Relaxed structures: R-3m GeSb2Te4(0001) on P63/mmc BN(0001)

1 cell of GeSb2Te4(0001) on 3 of BN(0001), with [11-20] along [1-100]; the film is strained by +1.7% and +1.7% in the plane and −2.0% along its normal. The learned potential PET-MAD placed the film on the substrate, for up to three pairs of terminations. DFT then relaxed up to 6 Å on each side of the interface, with the rest of the substrate held and the rest of the film rigid, and the same atoms of each slab alone.

The strained slab of R-3m GeSb2Te4(0001) alone (2 Ge, 4 Sb and 8 Te atoms), relaxed in r2SCAN+rVV10:
14
Lattice="0 4.3341 0 -3.7534 -2.1671 0 0 0 38.4" pbc="T T F"
Te -1.25 2.199 7.164
Sb -2.524 -0.006 8.832
Te -3.752 -2.135 10.802
Ge -1.264 2.175 12.464
Te -2.515 0.008 14.126
Sb -0.013 0.007 16.101
Te -1.263 2.175 17.764
Te -2.514 0.007 20.634
Sb -0.012 0.01 22.3
Te -1.264 2.174 24.276
Ge -2.516 0.008 25.942
Te -0.012 0.01 27.573
Sb -1.26 2.175 29.554
Te -2.512 0.007 31.218
